Relaxed structures: Fe6AlSi5

Films of Fe6AlSi5 with (001) faces were cut to different thicknesses. Each has the bulk's composition, and bare surfaces. Indices refer to the conventional cell of the ordered crystal (Immm). The in-plane lattice was held at the bulk's, and all atoms relaxed.

The (001) surface of Fe6AlSi5 (Immm), 5.8 Å film, spin-polarized, relaxed in PBEsol (GPAW):
12
Lattice="5.5114 0 0 0 3.8958 0 0 0 16.9744" pbc="T T F"
Si 0 1.948 6.434
Fe 1.344 0 6.52
Fe 4.167 0 6.52
Si 2.756 1.948 6.553
Si 0 0 8.487
Al 2.756 0 8.487
Fe 1.319 1.948 8.487
Fe 4.192 1.948 8.487
Si 2.756 1.948 10.421
Fe 1.344 0 10.455
Fe 4.167 0 10.455
Si 0 1.948 10.541

The (001) surface of Fe6AlSi5 (Immm), 11.7 Å film, relaxed in PBEsol (GPAW):
24
Lattice="5.5114 0 0 0 3.8958 0 0 0 22.8161" pbc="T T F"
Si 0 1.948 6.438
Fe 1.347 0 6.537
Fe 4.164 0 6.537
Si 2.756 1.948 6.546
Si 0 0 8.465
Al 2.756 0 8.48
Fe 1.325 1.948 8.513
Fe 4.187 1.948 8.513
Si 0 1.948 10.447
Si 2.756 1.948 10.386
Fe 1.351 0 10.478
Fe 4.16 0 10.478
Fe 1.405 1.948 12.339
Fe 4.107 1.948 12.339
Si 0 0 12.431
Si 2.756 0 12.369
Fe 1.431 0 14.303
Fe 4.081 0 14.303
Al 0 1.948 14.336
Si 2.756 1.948 14.351
Si 0 0 16.27
Fe 1.408 1.948 16.279
Fe 4.103 1.948 16.279
Si 2.756 0 16.378

The (001) surface of Fe6AlSi5 (Immm), 17.5 Å film, relaxed in PBEsol (GPAW):
36
Lattice="5.5114 0 0 0 3.8958 0 0 0 28.6579" pbc="T T F"
Si 0 1.948 6.441
Fe 1.348 0 6.539
Fe 4.163 0 6.539
Si 2.756 1.948 6.545
Si 0 0 8.464
Al 2.756 0 8.481
Fe 1.326 1.948 8.514
Fe 4.186 1.948 8.514
Si 0 1.948 10.446
Si 2.756 1.948 10.386
Fe 1.351 0 10.481
Fe 4.16 0 10.481
Fe 1.404 1.948 12.345
Fe 4.107 1.948 12.345
Si 0 0 12.423
Si 2.756 0 12.368
Fe 1.427 0 14.329
Fe 4.084 0 14.329
Al 0 1.948 14.329
Si 2.756 1.948 14.329
Si 0 0 16.235
Si 2.756 0 16.29
Fe 1.404 1.948 16.313
Fe 4.107 1.948 16.313
Fe 1.351 0 18.177
Fe 4.16 0 18.177
Si 0 1.948 18.212
Si 2.756 1.948 18.272
Fe 1.326 1.948 20.143
Fe 4.186 1.948 20.143
Si 0 0 20.193
Al 2.756 0 20.177
Fe 1.348 0 22.119
Fe 4.163 0 22.119
Si 2.756 1.948 22.113
Si 0 1.948 22.217
